Relaxed surfaces of Ag7As9Bi8 (Pm)

Miller indices refer to the conventional cell with roughly a = 4.3 Å, b = 4.2 Å, c = 96.5 Å, beta = 89.4°. A slab's termination, or an adsorbate's site, needn't be the most stable one. Unless it was free, the lattice is the bulk crystal's, which may come from another functional.

A (001) slab (21 Ag, 27 As and 24 Bi atoms), relaxed in r2SCAN+rVV10 with the first 62 atoms held:
72
Lattice="4.169 0 0 0 4.327 0 0 0 108.6872" pbc="T T F"
Bi 2.084 1.443 13.298
As 0 3.897 13.551
Bi 0 3.84 16.349
As 2.084 1.961 16.602
Bi 2.084 1.9 19.399
As 0 0.02 19.654
Bi 0 4.285 22.45
As 2.084 2.404 22.705
Bi 2.084 2.34 25.501
As 0 0.459 25.755
Bi 0 0.393 28.551
As 2.084 2.839 28.805
Bi 2.084 2.773 31.601
As 0 0.891 31.854
Bi 0 0.824 34.651
As 2.084 3.27 34.903
Bi 2.084 3.202 37.7
As 0 1.321 37.952
Bi 0 1.252 40.749
As 2.084 3.698 41
Bi 2.084 3.629 43.797
As 0 1.748 44.048
Bi 0 1.678 46.846
As 2.084 4.124 47.096
Bi 2.084 4.054 49.894
As 0 2.173 50.143
Bi 0 2.102 52.942
As 2.084 0.222 53.19
Bi 2.084 0.15 55.99
As 0 2.597 56.237
Bi 0 2.526 59.037
As 2.084 0.646 59.283
Bi 2.084 0.576 62.084
As 0 3.024 62.33
Bi 0 2.953 65.133
As 2.084 1.073 65.372
Bi 2.084 1.002 68.173
As 0 3.451 68.416
Bi 0 3.391 71.231
As 2.084 1.511 71.474
Bi 2.084 1.428 74.271
As 0 3.856 74.431
Bi 0 3.748 77.257
As 2.084 1.848 77.835
Ag 0 1.525 79.861
Ag 2.084 3.712 79.888
Ag 2.084 1.529 81.793
Ag 0 3.713 81.803
Ag 0 1.551 83.706
Ag 2.084 3.695 83.709
Ag 2.084 1.536 85.604
Ag 0 3.711 85.625
Ag 0 1.548 87.541
Ag 2.084 3.7 87.529
As 2.084 1.53 89.502
Ag 0 3.713 89.47
Ag 0 1.552 91.418
Ag 2.084 3.705 91.424
Ag 2.084 1.549 93.343
Ag 0 3.72 93.342
Ag 2.084 3.714 95.247
Ag 0 1.569 95.25
Bi 2.084 1.168 7.445
As 0 3.674 7.53
Bi 0 3.467 10.305
As 2.084 1.586 10.359
Ag 2.084 1.551 97.148
Ag 0 3.723 97.149
Ag 0 1.51 99.086
Ag 2.084 3.759 99.097
As 2.084 1.849 101.099
As 0 3.387 101.098

A (001) slab (21 Ag, 27 As and 24 Bi atoms), relaxed in r2SCAN+rVV10 with the first 64 atoms held:
72
Lattice="4.169 0 0 0 4.327 0 0 0 108.6988" pbc="T T F"
Ag 2.084 1.529 11.766
Ag 0 3.713 11.776
Ag 0 1.551 13.679
Ag 2.084 3.695 13.682
Ag 2.084 1.536 15.577
Ag 0 3.711 15.598
Ag 0 1.548 17.514
Ag 2.084 3.7 17.502
Ag 0 3.713 19.443
As 2.084 1.53 19.475
Ag 0 1.552 21.391
Ag 2.084 3.705 21.397
Ag 2.084 1.549 23.316
Ag 0 3.72 23.315
Ag 0 1.569 25.223
Ag 2.084 3.714 25.22
Ag 2.084 1.554 27.112
Ag 0 3.747 27.15
Ag 0 1.583 28.957
Ag 2.084 3.755 29.162
As 0 2.669 31.295
As 2.084 1.106 31.43
Bi 2.084 0.875 34.268
As 0 3.343 34.465
Bi 0 3.318 37.271
As 2.084 1.443 37.529
Bi 2.084 1.387 40.336
As 0 3.84 40.589
Bi 0 3.783 43.387
As 2.084 1.904 43.64
Bi 2.084 1.844 46.437
As 0 4.29 46.692
Bi 0 4.228 49.489
As 2.084 2.347 49.743
Bi 2.084 2.283 52.539
As 0 0.402 52.794
Bi 0 0.336 55.589
As 2.084 2.782 55.843
Bi 2.084 2.716 58.639
As 0 0.834 58.892
Bi 0 0.767 61.689
As 2.084 3.213 61.941
Bi 2.084 3.145 64.738
As 0 1.264 64.99
Bi 0 1.195 67.787
As 2.084 3.641 68.038
Bi 2.084 3.572 70.835
As 0 1.691 71.086
Bi 0 1.621 73.884
As 2.084 4.067 74.134
Bi 2.084 3.997 76.932
As 0 2.116 77.181
Bi 0 2.045 79.98
As 2.084 0.165 80.228
Bi 2.084 0.094 83.028
As 0 2.541 83.275
Bi 0 2.469 86.075
As 2.084 0.589 86.321
Bi 2.084 0.519 89.122
As 0 2.967 89.368
Bi 0 2.896 92.171
As 2.084 1.016 92.41
Bi 2.084 0.945 95.211
As 0 3.394 95.454
Bi 0 3.785 7.5
As 2.084 1.918 7.767
Ag 0 1.518 9.815
Ag 2.084 3.705 9.853
As 2.084 1.412 98.432
Bi 0 3.305 98.42
Bi 2.084 1.13 101.208
As 0 3.63 101.361
